Relaxed crystal structures

KNbSe2 (P63/mmc), relaxed in HSE06:
{"group": "P6_3/mmc", "cell": {"a": 3.585, "c": 16.249}, "sites": [["K", "2a", 0, 0, 0], ["Nb", "2b", 0, 0, 0.25], ["Se", "4f", "1/3", "2/3", 0.1507]]}

NaNbSe2 (P63/mmc), relaxed in HSE06:
{"group": "P6_3/mmc", "cell": {"a": 3.534, "c": 14.911}, "sites": [["Na", "2a", 0, 0, 0], ["Nb", "2b", 0, 0, 0.25], ["Se", "4f", "1/3", "2/3", 0.1406]]}

CuNbS2 (P63mc), relaxed in HSE06:
{"group": "P6_3mc", "cell": {"a": 3.36, "c": 13.35}, "sites": [["Cu", "2b", "1/3", "2/3", 0.464], ["Nb", "2b", "1/3", "2/3", 0.2444], ["S", "2b", "1/3", "2/3", 0.6297], ["S", "2b", "1/3", "2/3", 0.8629]]}

CaNbAsSe (P63mc), relaxed in HSE06:
{"group": "P6_3mc", "cell": {"a": 3.675, "c": 14.356}, "sites": [["Ca", "2a", 0, 0, 0], ["Nb", "2a", 0, 0, 0.2459], ["As", "2b", "1/3", "2/3", 0.1374], ["Se", "2b", "1/3", "2/3", 0.3587]]}

Tl2CuNbSe4 (C2), relaxed in HSE06:
{"group": "C2", "cell": {"a": 12.904, "b": 5.713, "c": 7.48, "beta": 120.32}, "sites": [["Tl", "4c", 0.1826, 0, 0.6469], ["Cu", "2a", 0, 0.2384, 0], ["Nb", "2a", 0, 0.7389, 0], ["Se", "4c", 0.0527, 0.4958, 0.2963], ["Se", "4c", 0.1705, -0.0207, 0.0761]]}

RbNbSe2 (P63/mmc), relaxed in HSE06:
{"group": "P6_3/mmc", "cell": {"a": 3.605, "c": 16.845}, "sites": [["Rb", "2a", 0, 0, 0], ["Nb", "2b", 0, 0, 0.25], ["Se", "4f", "1/3", "2/3", 0.1546]]}

KNbS2 (P63/mmc), relaxed in HSE06:
{"group": "P6_3/mmc", "cell": {"a": 3.438, "c": 15.532}, "sites": [["K", "2a", 0, 0, 0], ["Nb", "2b", 0, 0, 0.25], ["S", "4f", "1/3", "2/3", 0.1517]]}
